Relaxed surfaces of Ga4Sb3As (P-43m)

Miller indices refer to the conventional cell with roughly a = 6.1 Å. A slab's termination, or an adsorbate's site, needn't be the most stable one. Unless it was free, the lattice is the bulk crystal's, which may come from another functional.

A (100) slab (4 As, 16 Ga and 12 Sb atoms), relaxed in RPBE:
32
Lattice="6.1681 0 0 0 12.3362 0 0 0 26.6162" pbc="T T F"
Sb 0.472 9.696 7.073
Sb 2.57 11.782 7.061
Ga 4.841 4.862 8.158
Ga 4.677 10.832 8.657
Ga 1.72 0.965 9.06
Ga 1.172 8.127 9.122
Sb 3.091 3.118 9.961
As 6.155 6.205 10.221
Sb 3.262 9.216 10.326
As 5.998 12.299 10.327
Ga 1.542 4.678 11.61
Ga 4.545 1.57 11.684
Ga 1.47 10.808 11.71
Ga 4.783 7.605 11.854
Sb 6.135 3.118 13.206
Sb 3.108 6.135 13.322
Sb 3.06 12.303 13.294
Sb 0.033 9.286 13.41
Ga 1.386 1.437 14.762
Ga 4.698 4.64 14.906
Ga 1.624 7.738 14.932
Ga 4.626 10.846 15.006
Sb 2.906 3.048 16.29
As 0.17 6.131 16.289
As 0.013 0.037 16.395
Sb 3.077 9.286 16.655
Ga 4.996 1.959 17.495
Ga 4.448 7.133 17.556
Ga 1.491 4.664 17.959
Ga 1.327 11.03 18.458
Sb 5.696 3.528 19.543
Sb 3.598 5.614 19.556

A (100) slab with O added as an adsorbate (4 As, 16 Ga, 1 O and 12 Sb atoms), relaxed in RPBE with the first 22 atoms held:
33
Lattice="6.1681 0 0 0 12.3362 0 0 0 26.6162" pbc="T T F"
Sb 0.472 9.696 5.823
Sb 2.57 11.782 5.811
Ga 4.841 4.862 6.908
Ga 4.677 10.832 7.407
Ga 1.72 0.965 7.81
Ga 1.172 8.127 7.872
Sb 3.091 3.118 8.711
As 6.155 6.205 8.971
Sb 3.262 9.216 9.076
As 5.998 12.299 9.077
Ga 4.545 1.57 10.434
Ga 1.542 4.678 10.36
Ga 1.47 10.808 10.46
Ga 4.783 7.605 10.604
Sb 6.135 3.118 11.956
Sb 3.06 12.303 12.044
Sb 3.108 6.135 12.072
Sb 0.033 9.286 12.16
Ga 1.386 1.437 13.512
Ga 4.698 4.64 13.656
Ga 1.624 7.738 13.682
Ga 4.626 10.846 13.756
Sb 2.916 3.058 14.993
As 6.079 0.151 15.137
As 0.156 6.098 15.062
Sb 3.166 9.198 15.39
Ga 1.989 11.536 16.229
Ga 4.448 6.96 16.451
Ga 4.37 1.541 16.666
Ga 1.334 4.469 16.713
O 3.189 0.157 17.176
Sb 5.544 3.357 18.372
Sb 3.45 5.453 18.377

A (100) slab with O added as an adsorbate (4 As, 16 Ga, 1 O and 12 Sb atoms), relaxed in RPBE with the first 22 atoms held:
33
Lattice="6.1681 0 0 0 12.3362 0 0 0 26.6162" pbc="T T F"
Sb 0.472 9.696 5.823
Sb 2.57 11.782 5.811
Ga 4.841 4.862 6.908
Ga 4.677 10.832 7.407
Ga 1.72 0.965 7.81
Ga 1.172 8.127 7.872
Sb 3.091 3.118 8.711
As 6.155 6.205 8.971
Sb 3.262 9.216 9.076
As 5.998 12.299 9.077
Ga 4.545 1.57 10.434
Ga 1.542 4.678 10.36
Ga 1.47 10.808 10.46
Ga 4.783 7.605 10.604
Sb 6.135 3.118 11.956
Sb 3.06 12.303 12.044
Sb 3.108 6.135 12.072
Sb 0.033 9.286 12.16
Ga 1.386 1.437 13.512
Ga 4.698 4.64 13.656
Ga 1.624 7.738 13.682
Ga 4.626 10.846 13.756
As 0.122 6.182 15.025
As 0.094 0.022 15.124
Sb 2.695 3.164 15.05
Sb 3.012 9.382 15.424
Ga 4.395 7.246 16.236
O 3.212 1.562 16.348
Ga 5.116 1.818 16.391
Ga 1.388 4.813 16.769
Ga 2.182 12.192 17.069
Sb 5.63 3.634 18.294
Sb 3.553 5.727 18.259

A (100) slab with O added as an adsorbate (4 As, 16 Ga, 1 O and 12 Sb atoms), relaxed in RPBE with the first 22 atoms held:
33
Lattice="6.1681 0 0 0 12.3362 0 0 0 26.6162" pbc="T T F"
Sb 0.472 9.696 5.823
Sb 2.57 11.782 5.811
Ga 4.841 4.862 6.908
Ga 4.677 10.832 7.407
Ga 1.72 0.965 7.81
Ga 1.172 8.127 7.872
Sb 3.091 3.118 8.711
As 6.155 6.205 8.971
Sb 3.262 9.216 9.076
As 5.998 12.299 9.077
Ga 4.545 1.57 10.434
Ga 1.542 4.678 10.36
Ga 1.47 10.808 10.46
Ga 4.783 7.605 10.604
Sb 6.135 3.118 11.956
Sb 3.06 12.303 12.044
Sb 3.108 6.135 12.072
Sb 0.033 9.286 12.16
Ga 1.386 1.437 13.512
Ga 4.698 4.64 13.656
Ga 1.624 7.738 13.682
Ga 4.626 10.846 13.756
Sb 2.875 3.113 15.109
As 0.176 6.13 15.056
As 0.044 12.277 15.12
Sb 3.076 9.304 15.401
Ga 4.767 1.624 16.229
Ga 4.496 7.208 16.328
Ga 0.522 10.093 16.754
Ga 1.47 4.749 16.856
O 5.258 2.053 17.932
Sb 3.568 5.844 18.382
Sb 5.756 3.841 18.712

A (100) slab with CO added as an adsorbate (4 As, 1 C, 16 Ga, 1 O and 12 Sb atoms), relaxed in RPBE with the first 22 atoms held:
34
Lattice="6.1681 0 0 0 12.3362 0 0 0 26.6162" pbc="T T F"
Sb 0.472 9.696 5.823
Sb 2.57 11.782 5.811
Ga 4.841 4.862 6.908
Ga 4.677 10.832 7.407
Ga 1.72 0.965 7.81
Ga 1.172 8.127 7.872
Sb 3.091 3.118 8.711
As 6.155 6.205 8.971
Sb 3.262 9.216 9.076
As 5.998 12.299 9.077
Ga 4.545 1.57 10.434
Ga 1.542 4.678 10.36
Ga 1.47 10.808 10.46
Ga 4.783 7.605 10.604
Sb 6.135 3.118 11.956
Sb 3.06 12.303 12.044
Sb 3.108 6.135 12.072
Sb 0.033 9.286 12.16
Ga 1.386 1.437 13.512
Ga 4.698 4.64 13.656
Ga 1.624 7.738 13.682
Ga 4.626 10.846 13.756
Sb 2.904 3.054 15.039
As 0.169 6.113 15.034
As 0.018 0.052 15.161
Sb 3.063 9.291 15.416
Ga 4.941 1.916 16.305
Ga 4.565 7.227 16.397
Ga 2.339 11.988 16.581
Ga 1.478 4.654 16.724
C 5.711 8.498 17.895
Sb 5.67 3.529 18.319
Sb 3.569 5.61 18.321
O 5.994 9.13 18.806

A (100) slab with CO added as an adsorbate (4 As, 1 C, 16 Ga, 1 O and 12 Sb atoms), relaxed in RPBE with the first 22 atoms held:
34
Lattice="6.1681 0 0 0 12.3362 0 0 0 26.6162" pbc="T T F"
Sb 0.472 9.696 5.823
Sb 2.57 11.782 5.811
Ga 4.841 4.862 6.908
Ga 4.677 10.832 7.407
Ga 1.72 0.965 7.81
Ga 1.172 8.127 7.872
Sb 3.091 3.118 8.711
As 6.155 6.205 8.971
Sb 3.262 9.216 9.076
As 5.998 12.299 9.077
Ga 4.545 1.57 10.434
Ga 1.542 4.678 10.36
Ga 1.47 10.808 10.46
Ga 4.783 7.605 10.604
Sb 6.135 3.118 11.956
Sb 3.06 12.303 12.044
Sb 3.108 6.135 12.072
Sb 0.033 9.286 12.16
Ga 1.386 1.437 13.512
Ga 4.698 4.64 13.656
Ga 1.624 7.738 13.682
Ga 4.626 10.846 13.756
As 0.184 6.118 15.036
As 6.125 0.088 15.129
Sb 2.94 3.025 15.052
Sb 3.113 9.25 15.392
Ga 4.486 7.097 16.348
Ga 4.777 1.763 16.537
Ga 1.474 4.619 16.709
Ga 1.88 11.517 16.708
C 3.713 0.294 17.864
Sb 3.587 5.61 18.331
Sb 5.712 3.568 18.36
O 3.939 12.318 18.97

A (100) slab (4 As, 16 Ga and 12 Sb atoms), relaxed in RPBE with the first 22 atoms held:
32
Lattice="6.1681 0 0 0 12.3362 0 0 0 26.6162" pbc="T T F"
Sb 0.472 9.696 5.823
Sb 2.57 11.782 5.811
Ga 4.841 4.862 6.908
Ga 4.677 10.832 7.407
Ga 1.72 0.965 7.81
Ga 1.172 8.127 7.872
Sb 3.091 3.118 8.711
As 6.155 6.205 8.971
Sb 3.262 9.216 9.076
As 5.998 12.299 9.077
Ga 4.545 1.57 10.434
Ga 1.542 4.678 10.36
Ga 1.47 10.808 10.46
Ga 4.783 7.605 10.604
Sb 6.135 3.118 11.956
Sb 3.06 12.303 12.044
Sb 3.108 6.135 12.072
Sb 0.033 9.286 12.16
Ga 1.386 1.437 13.512
Ga 4.698 4.64 13.656
Ga 1.624 7.738 13.682
Ga 4.626 10.846 13.756
Sb 2.904 3.056 15.037
As 0.177 6.119 15.04
As 0.016 0.052 15.157
Sb 3.079 9.283 15.423
Ga 4.94 1.915 16.3
Ga 4.47 7.135 16.317
Ga 2.319 11.955 16.595
Ga 1.475 4.647 16.727
Sb 5.674 3.522 18.319
Sb 3.59 5.615 18.311

A (100) slab (6 As, 24 Ga and 18 Sb atoms), relaxed in r2SCAN+rVV10:
48
Lattice="5.9928 0 0 0 11.9857 0 0 0 32.2585" pbc="T T F"
Sb 0.582 9.24 7.048
Sb 2.603 11.335 7.042
Ga 4.66 10.378 8.606
Ga 1.704 0.863 8.945
Ga 3.594 5.681 8.929
Ga 1.469 7.563 8.917
Sb 2.993 3.025 9.804
As 5.918 6.015 10.113
As 5.842 11.929 10.213
Sb 3.162 8.987 10.299
Ga 1.412 4.443 11.442
Ga 4.447 1.554 11.516
Ga 1.437 10.536 11.599
Ga 4.64 7.404 11.744
Sb 2.975 0.05 13.118
Sb 5.964 2.999 13.099
Sb 2.962 5.901 13.091
Sb 0.07 8.993 13.223
Ga 1.397 1.448 14.676
Ga 4.536 4.528 14.689
Ga 1.501 7.384 14.701
Ga 4.545 10.569 14.671
Sb 2.963 2.98 16.132
As 0.006 5.987 16.122
Sb 3.03 8.973 16.126
As 5.987 11.98 16.137
Ga 4.492 1.391 17.558
Ga 1.448 4.576 17.588
Ga 4.596 7.441 17.583
Ga 1.457 10.521 17.569
Sb 5.923 3.001 19.035
Sb 3.018 6.043 19.141
Sb 0.028 8.992 19.159
Sb 3.03 11.894 19.168
Ga 1.353 1.411 20.515
Ga 4.556 4.543 20.66
Ga 1.546 7.546 20.743
Ga 4.581 10.436 20.816
Sb 2.831 2.994 21.96
As 0.151 5.936 22.046
As 0.075 0.022 22.146
Sb 3 9.018 22.454
Ga 4.523 1.57 23.342
Ga 4.289 6.856 23.314
Ga 2.398 11.674 23.33
Ga 1.333 4.385 23.652
Sb 5.411 3.247 25.21
Sb 3.389 5.342 25.217

A (110) slab (5 As, 20 Ga and 15 Sb atoms), relaxed in r2SCAN+rVV10 with the first 16 atoms held:
40
Lattice="5.9928 0 0 0 8.4751 0 0 0 33.4253" pbc="T T F"
As 0 0 13.573
Ga 4.549 2.043 13.573
Sb 0 4.238 13.573
Ga 4.549 6.433 13.573
Ga 1.444 0 15.615
Sb 2.996 2.119 15.691
Sb 2.996 6.356 15.691
Ga 1.444 4.238 15.768
Sb 0 0 17.81
Ga 4.549 2.195 17.81
As 0 4.238 17.81
Ga 4.549 6.28 17.81
Sb 2.996 2.119 19.929
Ga 1.444 4.238 19.853
Sb 2.996 6.356 19.929
Ga 1.444 0 20.005
Sb 3.184 2.206 6.907
Sb 3.184 6.27 6.907
Ga 2.038 0 7.705
Ga 1.797 4.238 7.8
Ga 4.524 2.205 9.218
Ga 4.524 6.27 9.218
Sb 0.003 0 9.336
As 5.97 4.238 9.419
Sb 3.024 2.102 11.417
Ga 1.487 4.238 11.423
Sb 3.024 6.373 11.417
Ga 1.439 0 11.548
Ga 4.555 2.039 22.044
Ga 4.555 6.436 22.044
As 0.005 0 22.058
Sb 0.017 4.238 22.051
Ga 1.373 0 24.167
Sb 2.977 2.093 24.169
Sb 2.977 6.382 24.169
Ga 1.461 4.238 24.258
Ga 4.979 2.176 25.841
Ga 4.979 6.299 25.841
As 0.183 4.238 26.381
Sb 0.265 0 26.597

A (100) slab with C added as an adsorbate (4 As, 1 C, 16 Ga and 12 Sb atoms), relaxed in RPBE with the first 22 atoms held:
33
Lattice="6.1681 0 0 0 12.3362 0 0 0 26.6162" pbc="T T F"
Sb 0.472 9.696 5.823
Sb 2.57 11.782 5.811
Ga 4.841 4.862 6.908
Ga 4.677 10.832 7.407
Ga 1.72 0.965 7.81
Ga 1.172 8.127 7.872
Sb 3.091 3.118 8.711
As 6.155 6.205 8.971
Sb 3.262 9.216 9.076
As 5.998 12.299 9.077
Ga 4.545 1.57 10.434
Ga 1.542 4.678 10.36
Ga 1.47 10.808 10.46
Ga 4.783 7.605 10.604
Sb 6.135 3.118 11.956
Sb 3.06 12.303 12.044
Sb 3.108 6.135 12.072
Sb 0.033 9.286 12.16
Ga 1.386 1.437 13.512
Ga 4.698 4.64 13.656
Ga 1.624 7.738 13.682
Ga 4.626 10.846 13.756
As 0.18 6.132 15.041
As 0.012 0.076 15.108
Sb 2.799 2.967 15.169
Sb 3.133 9.302 15.426
Ga 2.332 11.965 15.881
Ga 4.502 7.114 16.382
C 3.142 1.267 16.533
Ga 5.022 1.637 16.78
Ga 1.45 4.685 16.768
Sb 5.746 3.621 18.442
Sb 3.584 5.622 18.36
